Relaxed surfaces of La3Ni4Ga4 (I-43m)

Miller indices refer to the conventional cell with roughly a = 7.5 Å. A slab's termination, or an adsorbate's site, needn't be the most stable one. Unless it was free, the lattice is the bulk crystal's, which may come from another functional.

A (211) slab (16 Ga, 12 La and 16 Ni atoms, net moment 3 μB), relaxed in r2SCAN with the first 18 atoms held:
44
Lattice="6.4686 0 0 0 10.5632 0 0 0 27.1899" pbc="T T F"
Ga 5.162 2.08 11.423
Ga 5.162 8.483 11.423
Ni 3.793 0 11.69
La 2.156 2.641 11.747
La 2.156 7.922 11.747
Ni 5.949 4.01 12.537
Ni 5.949 6.553 12.537
La 0 0 13.271
Ni 1.558 5.282 13.271
Ga 3.921 5.282 13.271
Ga 3.005 0 13.919
Ga 0.849 3.201 14.472
Ga 0.849 7.362 14.472
Ni 5.949 5.282 14.74
La 4.312 2.641 14.796
La 4.312 7.922 14.796
Ni 1.637 1.272 15.586
Ni 1.637 9.291 15.586
Ga 4.516 0 7.702
La 6.406 2.279 8.542
Ga 3.008 3.168 8.497
Ga 3.008 7.395 8.497
La 6.406 8.284 8.542
Ni 2.016 5.282 8.883
Ni 3.805 1.315 9.559
Ni 3.805 9.249 9.559
Ga 1.809 0 9.967
Ni 5.888 0 10.159
La 4.357 5.282 10.261
Ga 0.849 5.282 10.88
La 2.088 5.282 16.337
Ni 3.735 0 16.354
Ga 6.062 0 16.422
Ga 5.163 5.282 16.846
Ga 2.947 2.154 17.469
Ga 2.947 8.409 17.469
Ni 1.675 0 17.712
La 6.446 2.651 18.21
La 6.446 7.912 18.21
Ni 3.783 4.073 18.427
Ni 3.783 6.49 18.427
Ni 6.017 5.282 19
La 3.638 0 19.332
Ga 1.906 5.282 19.389

A (110) slab (8 Ga, 6 La and 8 Ni atoms), relaxed in r2SCAN:
22
Lattice="6.4686 0 0 -2.1562 6.0986 0 0 0 26.2032" pbc="T T F"
La 4.027 2.101 7.897
Ga 2.103 4.606 8.409
Ni 1.849 2.389 9.305
Ga -0.262 3.067 10.189
La -2.052 5.949 10.155
Ga 3.174 0.535 10.344
Ni 3.864 3.005 10.512
Ni 1.711 4.431 10.763
Ni 1.763 2.129 11.687
Ga 3.16 4.109 12.606
La 4.342 1.252 13.113
La 0.03 4.301 13.09
Ga 1.003 1.06 13.597
Ni 3.92 5.178 14.516
Ni -0.445 1.382 15.441
Ni -0.449 6.055 15.691
Ga -1.138 3.584 15.859
Ga 4.05 0.018 16.014
La 2.261 2.899 16.048
Ni 4.005 5.438 16.899
Ga -0.053 1.557 17.794
La -0.285 5.15 18.306

A (310) slab (20 Ga, 15 La and 20 Ni atoms, net moment 2.4 μB), relaxed in r2SCAN with the first 18 atoms held:
55
Lattice="7.4693 0 0 -3.7346 11.81 0 0 0 26.9485" pbc="T T F"
Ni -0.899 4.155 11.406
Ga -1.471 6.584 11.614
Ni 0.899 5.861 11.975
Ga -2.264 10.378 12.042
La 3.735 4.724 12.544
Ga 1.471 10.88 13.045
Ni 0.899 3.586 13.113
Ga 5.998 2.864 13.474
Ni -0.899 5.293 13.681
La 0 8.267 13.725
La 3.735 8.267 13.725
Ni -0.899 11.241 13.768
Ga 2.264 1.86 13.976
Ni 4.634 1.138 14.337
Ga 1.471 5.654 14.404
La 0 0 14.906
Ga 5.205 6.156 15.407
Ni 0.899 10.672 15.475
La 0.077 2.187 8.022
Ga -2.438 8.542 8.37
Ga 2.476 0.361 8.771
La 3.515 5.858 8.845
Ni 4.781 1.156 8.915
La -0.21 6.017 9.001
Ga 2.505 11.171 9.041
Ni 2.81 2.742 9.189
Ni 2.869 8.834 9.239
Ga 5.206 3.432 9.551
Ni -2.761 10.576 9.649
La 0.051 9.523 10.001
Ga 1.389 3.888 10.612
Ni 4.661 8.289 10.842
Ga 2.242 7.553 11.107
La -0.033 1.198 11.357
La 3.777 1.248 11.371
Ni 2.862 10.017 11.371
Ga -1.455 9.96 15.812
Ni 2.839 0.554 16.024
La -0.006 3.495 16.056
Ni 2.863 6.554 16.053
Ga 2.205 8.963 16.344
La 3.659 3.508 16.353
Ni 4.657 8.279 16.575
Ga 5.171 0.84 16.778
La 0.093 6.916 17.501
Ni 4.709 6.032 17.772
Ga 1.594 1.455 17.892
Ni 6.686 1.948 18.104
Ni 2.904 7.721 18.212
Ni 0.92 3.746 18.448
La -0.181 10.67 18.429
La 3.617 10.746 18.439
Ga 5.999 4.246 18.631
Ga 2.569 5.403 18.582
Ga -2.396 8.069 19.047

A (321) slab (24 Ga, 18 La and 24 Ni atoms, net moment 4.8 μB), relaxed in r2SCAN with the first 22 atoms held:
66
Lattice="6.4686 0 0 -2.1562 16.1355 0 0 0 26.8313" pbc="T T F"
Ga 0.849 1.188 11.813
La 4.312 0.576 12.024
La 0 8.644 12.024
Ni -0.519 12.72 12.061
Ni 5.949 3.18 12.468
Ni -0.519 15.218 12.542
Ga 0.849 5.273 12.599
Ga 3.005 8.522 12.66
La 4.312 5.763 13.023
Ni 1.558 13.83 13.023
Ga 3.921 13.83 13.023
Ga 0.849 11.561 13.809
La 2.156 2.881 14.021
La 4.312 10.949 14.021
Ni 1.637 6.958 14.057
Ni 1.637 9.455 14.538
Ni -0.519 13.553 14.465
Ga 0.849 15.646 14.595
Ga 5.162 2.759 14.656
La 0 0 15.019
Ga -0.391 8.068 15.019
Ni 3.714 8.068 15.019
La -0.196 11.822 7.865
Ga 2.88 12.629 7.922
La 4.634 4.075 8.094
Ni 3.901 8.276 8.348
Ga 1.816 9.404 8.51
Ga 5.114 0.743 8.634
Ni 3.861 10.704 8.716
Ni 1.921 14.682 8.71
Ga 1.139 3.902 8.784
La 2.078 1.02 8.923
Ni -0.449 9.311 9.211
Ga 5.372 6.912 9.551
La 2.17 6.575 9.893
Ni 6.024 2.382 10.043
La 4.239 14.378 10.074
Ni -0.456 4.841 10.513
Ni 3.913 9.003 10.572
Ga -1.275 11.103 10.647
Ga 0.786 14.26 10.676
Ga 3.937 3.465 10.986
La 2.098 11.437 11.009
Ni 1.613 3.432 11.121
Ga 2.977 5.825 15.817
Ni 3.832 1.168 15.991
La -0.066 5.205 16.009
La 2.104 13.25 16.087
Ni 1.657 7.822 16.385
Ni 3.688 3.711 16.457
Ga -1.244 13.116 16.534
Ga 3.086 9.806 16.656
Ga 1.722 2.017 16.925
Ni 5.87 2.376 16.969
La 0.07 10.2 17.489
Ni 3.805 11.672 17.831
Ga 5.237 0.168 17.949
Ni 3.724 2.011 18.231
Ni 3.801 14.099 18.207
La 3.998 7.32 18.32
Ga 5.004 4.03 18.537
Ga 0.777 7.135 18.507
Ni -0.371 12.846 18.644
La -0.036 15.474 18.587
La 1.872 4.169 18.964
Ga 1.973 12.686 19.058

A (100) slab (12 Ga, 9 La and 12 Ni atoms, net moment 2.1 μB), relaxed in r2SCAN with the first 11 atoms held:
33
Lattice="7.4693 0 0 0 7.4693 0 0 0 25.9447" pbc="T T F"
Ni 2.835 2.835 11.555
Ni 4.634 4.634 11.555
Ga 5.205 2.264 12.126
Ga 2.264 5.205 12.126
Ga 1.471 1.471 12.919
Ga 5.998 5.998 12.919
Ni 6.57 0.899 13.491
Ni 0.899 6.57 13.491
La 3.735 0 14.39
La 0 3.735 14.39
La 3.735 3.735 14.39
Ni 0.872 0.872 8.441
Ni 6.598 6.598 8.441
Ga 5.979 1.491 8.467
Ga 1.491 5.979 8.467
Ga 2.466 2.466 8.934
Ga 5.003 5.003 8.934
Ni 4.64 2.829 9.83
Ni 2.829 4.64 9.83
La 3.735 0 10.399
La 0 3.735 10.399
La 0 0 10.691
Ni 0.911 0.911 15.286
Ni 6.558 6.558 15.286
Ga 6.036 1.433 15.838
Ga 1.433 6.036 15.838
Ga 2.262 2.262 16.773
Ga 5.207 5.207 16.773
Ni 4.624 2.845 16.94
Ni 2.845 4.624 16.94
La 0 0 17.989
La 3.735 0 18.081
La 0 3.735 18.081

A (411) slab (24 Ga, 18 La and 24 Ni atoms, net moment 3.6 μB), relaxed in r2SCAN with the first 26 atoms held:
66
Lattice="10.5632 0 0 -5.2816 11.2039 0 0 0 26.1489" pbc="T T F"
Ni 0 4.634 11.172
Ga 5.282 1.019 11.341
Ga 2.08 3.244 11.287
Ga 8.483 3.244 11.287
La 0 8.714 11.661
Ni 5.282 7.215 12.085
La 2.641 0 12.541
La 7.922 0 12.541
Ni 4.01 2.79 12.573
Ni 6.553 2.79 12.573
Ga 5.282 4.941 12.728
Ni 5.282 9.613 12.932
Ga -3.201 8.224 13.047
Ga 3.201 8.224 13.047
Ga 0 5.998 13.102
La 0 2.49 13.421
Ni 5.282 0.991 13.845
La 2.641 4.98 14.301
La 7.922 4.98 14.301
Ni -1.272 7.769 14.334
Ni 1.272 7.769 14.334
Ga 0 9.921 14.488
Ni 5.282 3.389 14.693
Ga 3.201 1.999 14.808
Ga 7.362 1.999 14.808
Ga 5.282 10.978 14.862
Ga 0 2.175 7.958
La 5.282 9.749 8.264
Ga 0 5.833 8.747
La 2.764 1.215 9.013
La 7.799 1.215 9.013
Ni 0 8.163 9.125
Ni -1.218 3.821 9.175
Ni 1.218 3.821 9.175
Ga -2.088 9.356 9.381
Ga 2.088 9.356 9.381
Ni 0 10.671 9.633
Ga 5.282 7.137 9.703
La 5.282 3.833 9.97
Ni 0 2.118 10.512
La -2.476 6.301 10.553
La 2.476 6.301 10.553
Ni -4.012 8.999 10.792
Ni 4.012 8.999 10.792
Ga 5.282 11.094 10.969
La 5.282 7.363 15.162
Ni 0 5.935 15.526
Ni 1.269 1.583 15.98
Ni 9.294 1.583 15.98
Ga 0 3.732 16.203
Ni 0 8.367 16.299
La -2.641 9.858 16.256
La 2.641 9.858 16.256
Ga -1.824 6.904 16.715
Ga 1.824 6.904 16.715
Ga 5.282 4.556 16.793
La 5.282 1.302 16.988
Ni 5.282 10.976 17.307
Ni 4.031 6.58 17.356
Ni 6.532 6.58 17.356
Ga 5.282 8.662 17.903
Ni 0 2.217 17.977
La 2.438 4.058 18.038
La 8.125 4.058 18.038
Ga 1.928 0.931 18.285
Ga 8.636 0.931 18.285

A (332) slab (28 Ga, 21 La and 28 Ni atoms, net moment 6.4 μB), relaxed in r2SCAN with the first 30 atoms held:
77
Lattice="10.5632 0 0 0 12.3864 0 0 0 26.16" pbc="T T F"
Ga 0 1.809 11.054
Ni 5.282 0.23 11.203
La 2.641 3.378 11.174
La 7.922 3.378 11.174
Ga 0 5.665 11.632
Ni 4.01 10.447 11.587
Ni 6.553 10.447 11.587
Ni 0 8.153 11.912
La 0 11.26 11.97
Ga 3.201 0.204 12.597
Ga 7.362 0.204 12.597
Ga 5.282 5.187 12.646
Ni 0 3.608 12.796
La 2.641 6.756 12.766
La 7.922 6.756 12.766
Ni 1.272 1.439 13.179
Ni 9.291 1.439 13.179
Ga 5.282 9.043 13.225
Ni 5.282 11.532 13.504
La 5.282 2.252 13.563
Ga 2.08 3.583 14.19
Ga 8.483 3.583 14.19
Ga 0 8.565 14.239
Ni 5.282 6.986 14.388
La 2.641 10.134 14.359
La 7.922 10.134 14.359
Ga 0 0.035 14.817
Ni 4.01 4.817 14.772
Ni 6.553 4.817 14.772
Ni 0 2.523 15.096
Ga 0 7.633 7.848
La 2.736 8.73 7.995
La 7.827 8.73 7.995
Ga 1.984 2.48 8.06
Ga 8.579 2.48 8.06
Ni 5.282 5.866 8.346
Ni 3.901 3.655 8.637
Ni 6.662 3.655 8.637
La 0 4.798 8.578
Ga 0 11.366 8.569
Ni 0 1.388 8.775
Ga 3.037 5.804 9.075
Ga 7.526 5.804 9.075
Ga 5.282 10.537 9.456
Ni 0 9.299 9.602
La 2.828 12.328 9.563
La 7.735 12.328 9.563
Ga 5.282 2.099 9.762
Ni 1.28 7.097 9.983
Ni 9.284 7.097 9.983
Ni 5.282 4.658 10.4
La 5.282 7.618 10.456
Ga 2.093 9.228 10.97
Ga 8.47 9.228 10.97
La 0 5.593 15.155
Ga 5.282 11.711 15.677
Ga 3.3 7.09 15.764
Ga 7.263 7.09 15.764
Ni 0 10.352 15.916
La 2.681 1.154 16.116
La 7.882 1.154 16.116
Ni 1.282 8.119 16.268
Ni 9.281 8.119 16.268
Ga 5.282 3.464 16.496
Ni 5.282 5.907 16.592
Ni 5.282 1.176 17.162
Ga 0 2.755 17.439
La 5.282 8.904 17.442
La 2.642 4.774 17.547
La 7.921 4.774 17.547
Ga 2.166 10.03 17.504
Ga 8.398 10.03 17.504
Ni 4.029 11.436 17.58
Ni 6.534 11.436 17.58
Ga 0 6.888 17.957
Ni 0 9.251 18.024
La 0 12.044 18.286

A (111) slab (20 Ga, 15 La and 20 Ni atoms, net moment 8.9 μB), relaxed in r2SCAN with the first 22 atoms held:
55
Lattice="10.5632 0 0 5.2816 9.148 0 0 0 26.2932" pbc="T T F"
Ga 2.08 1.201 11.217
Ga 8.483 1.201 11.217
Ga 5.282 6.746 11.217
Ni 0 0 11.925
Ni 4.01 2.315 12.005
Ni 6.553 2.315 12.005
Ni 5.282 4.518 12.005
Ga 10.563 6.099 12.132
La 10.563 3.049 12.524
La 7.922 7.623 12.524
La 13.204 7.623 12.524
Ga 5.282 0.647 13.373
Ga 3.201 4.25 13.373
Ga 7.362 4.25 13.373
Ni 5.282 3.049 14.081
Ni 9.291 5.364 14.161
Ni 11.835 5.364 14.161
Ni 10.563 7.567 14.161
Ga 0 0 14.289
La 2.641 1.525 14.68
La 7.922 1.525 14.68
La 5.282 6.099 14.68
Ga 0 0 7.761
La 2.514 1.452 8.228
La 8.049 1.452 8.228
La 5.282 6.245 8.228
Ga 10.563 3.703 9.048
Ga 8.489 7.296 9.048
Ga 12.638 7.296 9.048
Ni 10.563 1.473 9.817
Ni 10.563 6.099 9.775
Ni 6.557 8.412 9.817
Ni 14.569 8.412 9.817
Ga 5.282 3.049 9.872
La 7.929 4.578 10.415
La 13.197 4.578 10.415
La 10.563 9.14 10.415
Ga 10.563 3.736 15.573
Ga 8.517 7.28 15.573
Ga 12.609 7.28 15.573
Ni 10.563 6.099 16.149
Ni 10.563 1.497 16.24
Ga 5.282 3.049 16.228
Ni 6.578 8.399 16.24
Ni 14.548 8.399 16.24
La 8.002 4.62 17.233
La 13.124 4.62 17.233
La 10.563 9.056 17.233
Ga 1.988 1.148 17.751
Ga 8.575 1.148 17.751
Ga 5.282 6.852 17.751
Ni 4.02 2.321 18.008
Ni 6.544 2.321 18.008
Ni 5.282 4.507 18.008
Ni 0 0 18.139
